Relaxed crystal structures

NiUSe3 (Pnma), relaxed in r2SCAN:
{"group": "Pnma", "cell": {"a": 7.921, "b": 8.762, "c": 6.157}, "sites": [["Ni", "4a", 0, 0, 0], ["U", "4c", 0.1232, 0.25, 0.4274], ["Se", "4c", 0.4567, 0.25, 0.6366], ["Se", "8d", 0.1571, 0.5485, 0.6797]]}

Mg2NiIr5B2 (P4/mbm), relaxed in r2SCAN:
{"group": "P4/mbm", "cell": {"a": 9.326, "c": 2.904}, "sites": [["Mg", "4g", 0.1765, 0.6765, 0], ["Ni", "2a", 0, 0, 0], ["Ir", "2c", 0, 0.5, 0.5], ["Ir", "8j", 0.071, 0.2128, 0.5], ["B", "4g", 0.3729, 0.8729, 0]]}

NiMoO4 (C2/m), relaxed in r2SCAN:
{"group": "C2/m", "cell": {"a": 9.559, "b": 8.747, "c": 7.626, "beta": 113.98}, "sites": [["Ni", "4g", 0, 0.1855, 0], ["Ni", "4i", 0.1853, 0, 0.3429], ["Mo", "4h", 0, 0.2195, 0.5], ["Mo", "4i", 0.2201, 0, 0.8623], ["O", "4i", 0.1498, 0, 0.0614], ["O", "4i", 0.1536, 0, 0.5885], ["O", "8j", 0.0002, 0.1514, 0.7374], ["O", "8j", 0.1568, 0.3397, 0.5804], ["O", "8j", 0.1598, 0.3433, 0.0769]]}

La2NiMnO6 (P21/c), relaxed in r2SCAN:
{"group": "P2_1/c", "cell": {"a": 5.498, "b": 5.454, "c": 9.468, "beta": 125.36}, "sites": [["La", "4e", 0.254, 0.0206, 0.7497], ["Ni", "2a", 0, 0, 0], ["Mn", "2d", 0.5, 0, 0.5], ["O", "4e", 0.1928, 0.0068, 0.2579], ["O", "4e", 0.2705, 0.7204, 0.0347], ["O", "4e", 0.3161, 0.2335, 0.0349]]}

Ti4NiBi2 (I4/mcm), relaxed in r2SCAN:
{"group": "I4/mcm", "cell": {"a": 10.661, "c": 4.785}, "sites": [["Ti", "16k", 0.0829, 0.1955, 0], ["Ni", "4a", 0, 0, 0.25], ["Bi", "8h", 0.1408, 0.6408, 0]]}
